Relaxed structures from a DFT study of these cases:
- RuO4 adsorbed on a full inhibitor layer of butylphosphonic acid (bound by BuPO3H2 → PC4H10O3* + ½ H2; 5.7 per nm²) on bare Ru(0001)
- the reaction [C4H8O3P]H* + RuO4 → [C4H8O3P]ORuO2(OH)* at a full inhibitor layer of butylphosphonic acid (bound by BuPO3H2 → PC4H10O3* + ½ H2; 5.7 per nm²) on bare Ru(0001)
- the reaction RuO4 → RuO3* + O* at a full inhibitor layer of butylphosphonic acid (bound by BuPO3H2 → PC4H10O3* + ½ H2; 5.7 per nm²) on bare Ru(0001)
- RuO4 adsorbed on a full inhibitor layer of butylphosphonic acid (bound by BuPO3H2 → PC4H10O3* + ½ H2; 5.7 per nm²), less one molecule per cell, on bare Ru(0001)
- the reaction RuO4 → RuO3* + O* at a full inhibitor layer of butylphosphonic acid (bound by BuPO3H2 → PC4H10O3* + ½ H2; 5.7 per nm²), less one molecule per cell, on bare Ru(0001)
- the reaction RuO4 → RuO4* (between the inhibitors) at a full inhibitor layer of butylphosphonic acid (bound by BuPO3H2 → PC4H10O3* + ½ H2; 5.7 per nm²), less one molecule per cell, on bare Ru(0001)

They can include metastable forms and reference structures, such as a clean host or a free molecule. Learned potentials proposed many of the starting structures, and made any amorphous part.

A slab (C32H80O24P8Ru100), relaxed in r2SCAN+rVV10 with the first 50 atoms held:
244
Lattice="13.485 0 0 -6.7425 11.6784 0 0 0 30" pbc="T T F"
Ru 0 1.557 6
Ru 2.697 1.557 6
Ru 5.394 1.557 6
Ru 8.091 1.557 6
Ru 10.788 1.557 6
Ru -1.349 3.893 6
Ru 1.348 3.893 6
Ru 4.045 3.893 6
Ru 6.742 3.893 6
Ru 9.439 3.893 6
Ru -2.697 6.229 6
Ru 0 6.229 6
Ru 2.697 6.229 6
Ru 5.394 6.229 6
Ru 8.091 6.229 6
Ru -4.046 8.564 6
Ru -1.349 8.564 6
Ru 1.348 8.564 6
Ru 4.045 8.564 6
Ru 6.742 8.564 6
Ru -5.394 10.9 6
Ru -2.697 10.9 6
Ru 0 10.9 6
Ru 2.697 10.9 6
Ru 5.394 10.9 6
Ru 1.348 0.779 8.126
Ru 4.045 0.779 8.126
Ru 6.742 0.779 8.126
Ru 9.439 0.779 8.126
Ru 12.136 0.779 8.126
Ru 0 3.114 8.126
Ru 2.697 3.114 8.126
Ru 5.394 3.114 8.126
Ru 8.091 3.114 8.126
Ru 10.788 3.114 8.126
Ru -1.349 5.45 8.126
Ru 1.348 5.45 8.126
Ru 4.045 5.45 8.126
Ru 6.742 5.45 8.126
Ru 9.439 5.45 8.126
Ru -2.697 7.786 8.126
Ru 0 7.786 8.126
Ru 2.697 7.786 8.126
Ru 5.394 7.786 8.126
Ru 8.091 7.786 8.126
Ru -4.046 10.121 8.126
Ru -1.349 10.121 8.126
Ru 1.348 10.121 8.126
Ru 4.045 10.121 8.126
Ru 6.742 10.121 8.126
Ru 0.003 1.564 10.249
Ru 5.403 1.552 10.246
Ru 10.777 1.554 10.24
Ru -0.001 6.228 10.238
Ru 4.049 8.569 10.25
Ru 2.699 1.566 10.259
Ru 8.098 1.557 10.264
Ru -1.354 3.892 10.255
Ru 1.345 3.896 10.261
Ru 4.039 3.891 10.258
Ru 6.754 3.897 10.261
Ru 9.432 3.898 10.261
Ru -2.705 6.226 10.258
Ru 2.696 6.226 10.255
Ru 5.4 6.228 10.253
Ru 8.091 6.23 10.257
Ru -4.053 8.562 10.265
Ru -1.352 8.564 10.255
Ru 1.348 8.56 10.271
Ru 6.744 8.563 10.262
Ru -5.396 10.9 10.263
Ru -2.693 10.896 10.257
Ru 0.018 10.888 10.273
Ru 2.696 10.889 10.279
Ru 5.394 10.899 10.259
Ru 1.357 0.795 12.292
Ru 4.062 0.79 12.274
Ru 6.743 0.768 12.28
Ru 9.445 0.767 12.311
Ru 12.123 0.817 12.258
Ru -0.032 3.127 12.296
Ru 2.675 3.128 12.316
Ru 5.392 3.105 12.26
Ru 8.103 3.113 12.317
Ru 10.771 3.149 12.273
Ru -1.391 5.432 12.272
Ru 6.754 5.443 12.319
Ru 9.465 5.432 12.279
Ru 1.332 5.474 12.289
Ru 4.048 5.451 12.29
Ru -2.721 7.767 12.294
Ru -0.035 7.754 12.281
Ru 2.74 7.782 12.281
Ru 5.4 7.787 12.252
Ru 8.077 7.781 12.32
Ru -4.042 10.135 12.29
Ru -1.326 10.124 12.291
Ru 4.074 10.112 12.316
Ru 6.739 10.122 12.307
Ru 1.375 10.062 12.35
O 12.03 0.908 14.313
O 4.053 0.853 14.401
O 8.05 2.911 14.436
O -0.058 3.272 14.381
O 1.257 5.433 14.395
O -0.362 7.591 14.361
O 8.113 7.906 14.44
O -1.178 10.068 14.438
O -3.952 10.272 14.444
O 1.507 0.694 14.479
O 6.805 0.742 14.521
O 9.357 0.703 14.466
O 5.252 3.142 14.456
O 2.503 3.22 14.459
O 6.602 5.213 14.49
O 4.081 5.436 14.53
O 3.234 7.756 14.472
O 4.274 10.162 14.494
O -2.744 8.068 14.572
H -3.405 8.827 14.636
O 6.683 10.511 14.628
H -6.087 11.296 14.6
H 4.49 2.531 14.66
H 3.54 6.807 14.691
O 1.517 9.557 14.714
H -0.09 11.464 14.73
P 2.857 0.058 14.902
P 1.221 3.954 14.869
P -1.283 8.635 14.937
P 5.27 11.215 14.935
P 8.176 1.499 14.953
P 5.288 4.649 14.999
H 5.586 8.539 15.059
H 1.235 6.591 15.424
P 2.242 8.499 15.478
H 7.497 5.657 15.677
O 5.909 7.906 15.733
P 7.49 7.726 15.769
O 1.482 7.291 16.127
H -0.499 5.484 16.393
O 7.747 6.317 16.403
H 0.299 1.006 16.562
C 2.94 0.036 16.708
H 12.356 1.953 16.739
H 8.762 3.653 16.667
C 1.131 4.085 16.67
C -1.238 8.673 16.744
H -5.558 9.825 16.664
C 5.221 11.526 16.708
C 8.128 1.602 16.751
C 5.345 4.418 16.783
H 4.137 8.985 16.818
H 2.927 10.248 16.841
H 3.146 2.163 16.947
C 3.069 9.171 16.929
H -1.131 10.826 16.901
H 10.923 0.048 16.969
H 7.077 1.757 17.023
H 4.769 3.513 16.984
H 6.39 4.158 16.986
H 2.005 4.675 16.971
H -4.287 8.671 17.043
C 8.114 8.817 17.027
H -3.272 10.805 17.002
C 12.835 1.04 17.102
H 4.647 1.274 17.125
H 10.04 2.552 17.106
H 1.242 3.092 17.11
C -0.161 4.77 17.15
H -0.679 7.797 17.078
H -2.269 8.535 17.085
H 0.402 10.031 17.111
H -4.824 11.608 17.079
H 8.43 0.643 17.186
H -0.958 4.022 17.221
H 5.52 10.622 17.248
C 8.977 2.765 17.27
H 5.051 6.523 17.266
C 3.578 1.249 17.367
C -0.661 9.948 17.355
C 4.888 5.543 17.716
H 3.808 5.457 17.879
C 2.6 8.678 18.297
H 0.752 6.283 18.358
H 2.897 7.636 18.442
C 7.519 8.61 18.418
H 1.509 8.688 18.362
H 6.459 8.892 18.404
C -0.002 5.499 18.484
C -0.406 1.102 18.605
H 9.109 5.206 18.563
C 8.723 3.085 18.738
H -0.944 6.009 18.72
H 7.548 7.551 18.686
H 0.301 1.909 18.817
H 0.08 0.173 18.927
C 3.373 1.22 18.878
H 7.644 3.206 18.892
H 6.679 5.689 18.874
C -0.864 9.986 18.865
H 6.141 0.45 19.041
H 10.521 4.272 19.039
H 2.299 1.196 19.086
C 5.622 5.471 19.053
H -1.941 9.963 19.075
H -5.104 10.448 19.141
H 11.352 2.271 19.173
H 3.604 3.345 19.21
C 9.439 4.359 19.171
H 2.917 10.595 19.2
H 3.777 0.285 19.279
H 11.089 0.532 19.271
H -0.456 9.072 19.314
C 11.824 1.322 19.434
H 9.025 2.241 19.368
H 5.084 2.415 19.441
H 5.59 4.448 19.434
C 3.174 9.549 19.408
H 4.27 9.508 19.379
H 0.851 11.202 19.39
H 1.324 4.078 19.46
C -5.231 9.416 19.483
C -0.235 11.212 19.509
C 4.002 2.401 19.592
H -4.217 9.011 19.596
C 0.384 4.602 19.652
H -0.383 3.847 19.842
H 5.067 7.446 19.755
C 5.046 6.409 20.098
H 9.249 4.594 20.221
H 4.005 6.152 20.312
H 12.051 1.344 20.502
H 0.513 5.18 20.57
H -0.453 11.271 20.577
H 3.818 2.373 20.668
H 6.532 9.836 20.729
C 2.671 9.168 20.792
H 1.584 9.258 20.846
C 7.533 9.404 20.824
H 5.601 6.358 21.037
H 2.93 8.136 21.035
H 7.415 8.384 21.198
H 3.098 9.811 21.564
H -5.411 9.979 21.578

A slab (C32H80O28P8Ru101, net moment 0.7 μB), relaxed in r2SCAN+rVV10 with the first 50 atoms held:
249
Lattice="13.485 0 0 -6.7425 11.6784 0 0 0 30" pbc="T T F"
Ru 0 1.557 6
Ru 2.697 1.557 6
Ru 5.394 1.557 6
Ru 8.091 1.557 6
Ru 10.788 1.557 6
Ru -1.349 3.893 6
Ru 1.348 3.893 6
Ru 4.045 3.893 6
Ru 6.742 3.893 6
Ru 9.439 3.893 6
Ru -2.697 6.229 6
Ru 0 6.229 6
Ru 2.697 6.229 6
Ru 5.394 6.229 6
Ru 8.091 6.229 6
Ru -4.046 8.564 6
Ru -1.349 8.564 6
Ru 1.348 8.564 6
Ru 4.045 8.564 6
Ru 6.742 8.564 6
Ru -5.394 10.9 6
Ru -2.697 10.9 6
Ru 0 10.9 6
Ru 2.697 10.9 6
Ru 5.394 10.9 6
Ru 1.348 0.779 8.126
Ru 4.045 0.779 8.126
Ru 6.742 0.779 8.126
Ru 9.439 0.779 8.126
Ru 12.136 0.779 8.126
Ru 0 3.114 8.126
Ru 2.697 3.114 8.126
Ru 5.394 3.114 8.126
Ru 8.091 3.114 8.126
Ru 10.788 3.114 8.126
Ru -1.349 5.45 8.126
Ru 1.348 5.45 8.126
Ru 4.045 5.45 8.126
Ru 6.742 5.45 8.126
Ru 9.439 5.45 8.126
Ru -2.697 7.786 8.126
Ru 0 7.786 8.126
Ru 2.697 7.786 8.126
Ru 5.394 7.786 8.126
Ru 8.091 7.786 8.126
Ru -4.046 10.121 8.126
Ru -1.349 10.121 8.126
Ru 1.348 10.121 8.126
Ru 4.045 10.121 8.126
Ru 6.742 10.121 8.126
Ru 0.003 1.564 10.248
Ru 5.402 1.555 10.249
Ru 10.776 1.553 10.242
Ru -2.705 6.217 10.248
Ru 0 6.225 10.234
Ru -1.35 8.562 10.245
Ru 2.701 1.563 10.254
Ru 8.097 1.559 10.263
Ru -1.354 3.888 10.257
Ru 1.344 3.896 10.255
Ru 4.043 3.895 10.258
Ru 6.75 3.898 10.264
Ru 9.431 3.895 10.262
Ru 2.697 6.228 10.251
Ru 5.401 6.231 10.255
Ru 8.09 6.233 10.257
Ru -4.057 8.564 10.262
Ru 1.35 8.564 10.269
Ru 4.05 8.575 10.254
Ru 6.745 8.57 10.273
Ru -5.395 10.896 10.269
Ru -2.695 10.895 10.255
Ru 0.017 10.885 10.268
Ru 2.695 10.891 10.283
Ru 5.397 10.899 10.265
Ru 1.367 0.795 12.286
Ru 4.064 0.785 12.272
Ru 6.744 0.752 12.271
Ru 9.429 0.778 12.317
Ru 12.12 0.823 12.258
Ru -0.021 3.124 12.3
Ru 2.68 3.123 12.296
Ru 5.381 3.113 12.275
Ru 8.093 3.122 12.317
Ru 10.77 3.144 12.277
Ru -1.384 5.428 12.268
Ru 6.754 5.448 12.315
Ru 9.463 5.428 12.275
Ru 1.339 5.468 12.281
Ru 4.049 5.464 12.288
Ru -2.72 7.75 12.266
Ru -0.032 7.748 12.269
Ru 2.739 7.785 12.277
Ru 5.4 7.793 12.261
Ru 8.078 7.788 12.33
Ru -4.036 10.124 12.3
Ru -1.333 10.104 12.282
Ru 4.073 10.125 12.325
Ru 6.744 10.141 12.333
Ru 1.366 10.059 12.366
O 12.006 0.927 14.29
O -0.367 7.556 14.318
O 4.104 0.791 14.401
O 9.252 0.767 14.443
O 8.003 2.995 14.434
O 0.018 3.244 14.382
O 2.559 3.205 14.45
O 1.308 5.419 14.365
O 3.205 7.8 14.437
O -1.296 9.96 14.36
O -3.937 10.219 14.431
O 1.573 0.675 14.524
O 6.775 0.731 14.462
O 5.114 3.236 14.499
O 6.627 5.259 14.463
O 4.1 5.525 14.521
O -2.741 7.817 14.486
O 8.181 7.924 14.47
O 4.261 10.21 14.473
H 4.12 3.029 14.595
O 1.494 9.596 14.609
O 6.692 10.549 14.585
H -5.915 11.559 14.611
H 5.85 0.935 14.743
H 3.542 6.866 14.687
H -3.594 8.281 14.676
P 8.08 1.573 14.946
P 1.274 3.959 14.88
P -1.354 8.551 14.901
P 5.311 11.225 14.924
P -3.801 11.643 14.936
P 5.312 4.752 15.015
H 5.592 8.649 15.021
H 1.172 6.686 15.41
P 2.21 8.569 15.427
O 5.88 7.889 15.569
H 7.568 5.707 15.721
P 7.453 7.779 15.769
O 1.441 7.374 16.088
H -0.482 1.737 16.334
H -0.429 5.529 16.345
O 7.718 6.388 16.433
H 7.677 9.904 16.637
C 8.008 1.608 16.732
C 1.19 4.122 16.67
C -1.351 8.624 16.686
C -3.71 11.64 16.726
C 5.205 11.575 16.692
H 10.915 0.236 16.833
C 5.369 4.52 16.797
H 4.086 9.053 16.765
H 2.879 10.318 16.819
H -1.095 10.77 16.788
H 3.148 2.113 16.858
H 9.897 2.639 16.93
H 8.515 3.691 16.938
C 3.018 9.239 16.885
H 6.962 1.747 17.029
H 4.767 3.625 16.981
H 6.404 4.222 16.996
H 2.066 4.715 16.961
H -2.393 8.551 17.012
C 7.934 8.922 17.032
H -3.11 10.78 17.026
H 8.308 0.623 17.106
C 12.9 1.008 17.143
H 1.293 3.14 17.136
C -0.105 4.828 17.121
H -0.874 7.72 17.066
H -4.464 8.861 17.125
H 0.363 9.888 17.076
H -4.715 11.439 17.092
H -0.907 4.089 17.189
H 0.41 0.589 17.314
H 4.643 1.288 17.256
C 8.874 2.727 17.312
C -0.709 9.875 17.286
H 5.33 10.669 17.288
C 3.554 1.238 17.375
H 5.127 6.617 17.355
C 4.946 5.625 17.77
H 3.865 5.555 17.938
H 11.487 2.235 18.159
C 2.556 8.706 18.242
H 0.776 6.397 18.266
H 1.467 8.704 18.313
H 6.198 8.687 18.304
C 12.427 1.733 18.4
C 0.048 5.598 18.436
H 2.863 7.663 18.356
C 7.292 8.686 18.398
H -0.345 2.528 18.617
H -0.905 6.086 18.666
C 8.87 2.738 18.835
O -3.242 7.421 18.848
H 7.58 7.703 18.777
C -0.963 9.948 18.787
H 2.09 1.332 18.942
C 3.183 1.288 18.855
H 6.743 5.729 18.936
H 6.023 0.414 18.986
H 9.092 4.877 19.031
H -2.043 9.933 18.973
H -6.01 10.744 18.965
H 3.527 3.414 19.11
H 10.619 4.01 19.093
C 5.69 5.478 19.097
H 9.336 1.818 19.211
H 7.831 2.714 19.188
H 2.883 10.595 19.21
H 3.485 0.352 19.338
H -0.588 9.035 19.265
H 0.744 11.176 19.33
C 9.57 3.965 19.398
H 1.374 4.187 19.446
H 5.675 4.429 19.405
C 3.127 9.539 19.381
H 4.222 9.481 19.361
C 7.731 9.764 19.381
C -0.343 11.172 19.441
H 11.59 0.037 19.486
H -4.662 9.743 19.461
H 4.897 2.396 19.565
C 3.807 2.467 19.58
C 0.48 4.783 19.649
C 12.237 0.899 19.656
H 5.064 7.386 19.916
H -0.299 0.528 20.044
H -0.311 4.111 19.987
C 5.103 6.334 20.205
H 11.779 1.502 20.444
H 4.083 6.016 20.44
H 9.538 3.991 20.487
H 0.703 5.445 20.487
H -0.572 11.209 20.507
H 3.494 2.511 20.624
Ru -3.231 7.317 20.568
C 2.607 9.107 20.744
H 6.026 9.695 20.724
H 1.52 9.208 20.796
C 7.115 9.609 20.763
H 2.851 8.062 20.942
O -1.96 6.286 21.051
H 5.701 6.266 21.115
O 8.747 6.701 21.092
H 7.363 8.637 21.191
O -2.997 8.887 21.205
H 7.485 10.377 21.445
H 3.038 9.708 21.546

A slab (C32H80O28P8Ru101), relaxed in r2SCAN+rVV10 with the first 50 atoms held:
249
Lattice="13.485 0 0 -6.7425 11.6784 0 0 0 30" pbc="T T F"
Ru 0 1.557 6
Ru 2.697 1.557 6
Ru 5.394 1.557 6
Ru 8.091 1.557 6
Ru 10.788 1.557 6
Ru -1.349 3.893 6
Ru 1.348 3.893 6
Ru 4.045 3.893 6
Ru 6.742 3.893 6
Ru 9.439 3.893 6
Ru -2.697 6.229 6
Ru 0 6.229 6
Ru 2.697 6.229 6
Ru 5.394 6.229 6
Ru 8.091 6.229 6
Ru -4.046 8.564 6
Ru -1.349 8.564 6
Ru 1.348 8.564 6
Ru 4.045 8.564 6
Ru 6.742 8.564 6
Ru -5.394 10.9 6
Ru -2.697 10.9 6
Ru 0 10.9 6
Ru 2.697 10.9 6
Ru 5.394 10.9 6
Ru 1.348 0.779 8.126
Ru 4.045 0.779 8.126
Ru 6.742 0.779 8.126
Ru 9.439 0.779 8.126
Ru 12.136 0.779 8.126
Ru 0 3.114 8.126
Ru 2.697 3.114 8.126
Ru 5.394 3.114 8.126
Ru 8.091 3.114 8.126
Ru 10.788 3.114 8.126
Ru -1.349 5.45 8.126
Ru 1.348 5.45 8.126
Ru 4.045 5.45 8.126
Ru 6.742 5.45 8.126
Ru 9.439 5.45 8.126
Ru -2.697 7.786 8.126
Ru 0 7.786 8.126
Ru 2.697 7.786 8.126
Ru 5.394 7.786 8.126
Ru 8.091 7.786 8.126
Ru -4.046 10.121 8.126
Ru -1.349 10.121 8.126
Ru 1.348 10.121 8.126
Ru 4.045 10.121 8.126
Ru 6.742 10.121 8.126
Ru 0.007 1.561 10.243
Ru 2.701 1.559 10.243
Ru 5.404 1.562 10.242
Ru 10.778 1.557 10.25
Ru -1.354 3.894 10.243
Ru 9.435 3.894 10.248
Ru -2.698 6.21 10.236
Ru -4.056 8.565 10.233
Ru 8.096 1.56 10.259
Ru 1.345 3.903 10.252
Ru 4.046 3.9 10.251
Ru 6.749 3.904 10.264
Ru -0.013 6.223 10.265
Ru 2.688 6.234 10.257
Ru 5.394 6.231 10.258
Ru 8.087 6.226 10.258
Ru -1.342 8.567 10.255
Ru 1.345 8.565 10.278
Ru 4.046 8.578 10.252
Ru 6.743 8.561 10.25
Ru -5.391 10.899 10.253
Ru -2.685 10.893 10.255
Ru 0.013 10.887 10.275
Ru 2.695 10.887 10.278
Ru 5.397 10.889 10.256
Ru 12.155 0.793 12.247
Ru -2.732 7.78 12.242
Ru 1.377 0.785 12.286
Ru 4.072 0.793 12.255
Ru 6.737 0.764 12.271
Ru 9.422 0.763 12.295
Ru 0.005 3.11 12.284
Ru 2.692 3.118 12.272
Ru 5.388 3.127 12.281
Ru 8.071 3.111 12.31
Ru 10.773 3.078 12.335
Ru 1.339 5.456 12.308
Ru 4.035 5.476 12.275
Ru 6.728 5.482 12.331
Ru 9.393 5.467 12.332
Ru -0.024 7.762 12.305
Ru 2.732 7.802 12.285
Ru 5.416 7.799 12.259
Ru 8.072 7.792 12.269
Ru -4.034 10.122 12.288
Ru -1.331 10.11 12.318
Ru 4.086 10.141 12.331
Ru 6.775 10.096 12.294
Ru -1.369 5.435 12.353
Ru 1.369 10.076 12.361
O 4.096 0.81 14.33
O 10.785 2.98 14.251
O -1.432 5.389 14.29
O 9.257 5.569 14.25
O -2.726 7.844 14.343
O -3.929 10.279 14.335
O 9.227 0.733 14.361
O 1.544 0.754 14.393
O 12.354 0.811 14.388
O 0.115 3.07 14.412
O 2.644 3.182 14.392
O 1.309 5.334 14.396
O 4.046 5.61 14.43
O -0.274 7.682 14.404
O 6.775 10.124 14.424
O 6.757 0.738 14.467
O 7.972 2.982 14.457
O 5.121 3.321 14.527
O 6.573 5.383 14.549
O 3.181 7.922 14.486
O -1.308 9.986 14.463
O 4.305 10.407 14.498
H -0.452 1.52 14.619
H 4.119 3.08 14.59
O 1.514 9.768 14.569
H 5.821 0.934 14.733
H 3.457 6.971 14.721
P 2.836 0.047 14.819
P 8.09 1.549 14.925
P 1.347 3.881 14.868
H -3.615 7.988 14.88
P -1.415 8.551 14.921
P 5.626 10.99 14.937
P 5.236 4.853 15.006
Ru 10.6 4.606 15.063
P 2.224 8.783 15.435
H 6.502 8.767 15.351
H 0.787 7.245 15.54
O -4.67 8.182 15.746
H 7.534 5.674 15.843
O 6.349 8.117 16.1
O 1.408 7.674 16.2
H 3.358 10.531 16.464
C 2.972 0.086 16.627
P 7.76 7.63 16.621
H 4.73 1.327 16.697
C 8.238 1.436 16.712
C 1.382 3.875 16.664
O 7.705 6.078 16.747
H -2.091 7.271 16.73
C -1.824 8.335 16.666
H -2.782 8.865 16.71
C 5.942 11.202 16.71
H -1.682 11.29 16.725
H -0.495 1.649 16.806
O 10.449 4.546 16.763
C 4.997 4.739 16.788
C 3.063 9.548 16.822
H 7.016 11.01 16.79
H 9.318 1.332 16.857
H 4.391 3.834 16.915
H -0.091 5.424 16.945
H 7.785 0.489 17.023
H 2.269 0.842 16.988
H 11.329 1.185 17.027
H 1.569 2.842 16.977
H 8.014 3.544 17.021
H -0.74 3.812 17.042
H 2.253 4.463 16.962
H 3.369 6.158 16.983
H 3.971 8.968 17.016
H -4.116 10.796 17.005
C 4.391 0.377 17.127
C 12.353 0.9 17.288
C 0.122 4.419 17.326
H 5.962 4.538 17.252
H 5.446 10.406 17.265
H 4.934 6.801 17.425
C 7.734 2.617 17.527
C 4.309 5.909 17.487
H 6.642 2.585 17.584
H -0.627 9.74 17.793
C -0.997 8.716 17.879
H 1.305 10.228 17.864
H -0.122 8.07 17.962
C 2.23 9.694 18.091
C 7.981 8.176 18.311
H -5.239 9.238 18.255
H 1.933 8.72 18.476
C 4.501 0.459 18.652
H 8.874 7.653 18.668
C 12.54 0.982 18.803
H 1.196 1.332 18.825
H 3.155 2.161 18.833
H 9.418 2.614 18.842
C 0.234 4.457 18.845
H 3.19 11.478 18.771
H 4.862 2.578 18.919
C 8.326 2.646 18.932
C 4.025 5.567 18.947
H 5.944 8.527 18.915
H 5.528 0.224 18.955
H 3.43 4.648 18.994
H -5.987 11.32 19.031
H 12.263 1.99 19.126
H 8.227 4.789 19.137
H 1.041 5.14 19.133
C -1.853 8.591 19.138
H -2.683 9.303 19.08
C 2.999 10.469 19.149
H -2.874 11.368 19.107
C 4.125 1.826 19.209
H 0.532 3.469 19.214
H -1.888 4.222 19.235
H -1.351 5.882 19.153
H 2.32 6.86 19.228
H -2.316 7.599 19.153
H 11.841 0.303 19.296
C 0.464 0.665 19.281
H 6.533 6.915 19.292
C 6.819 7.972 19.275
H 3.983 10.002 19.29
H 8.028 1.747 19.486
C -1.066 4.89 19.504
H 4.969 5.335 19.454
H 3.857 7.614 19.643
C 7.919 3.9 19.694
C 3.296 6.678 19.683
H 6.834 3.945 19.825
H 4.071 1.821 20.3
H 0.548 0.776 20.364
C -1.069 8.809 20.421
H 1.315 11.052 20.379
H -0.244 8.095 20.498
H -0.641 9.812 20.454
C 2.28 10.551 20.486
H -0.982 4.925 20.593
H 8.375 3.939 20.685
H 3.134 6.43 20.734
C 7.171 8.427 20.687
H 7.504 9.471 20.654
H 2.092 9.555 20.894
H 8.029 7.845 21.042
H 2.865 11.112 21.219
H -1.7 8.686 21.303
H 5.155 8.891 21.343
H 5.672 7.249 21.72
C 6.009 8.286 21.66
H 6.288 8.607 22.664
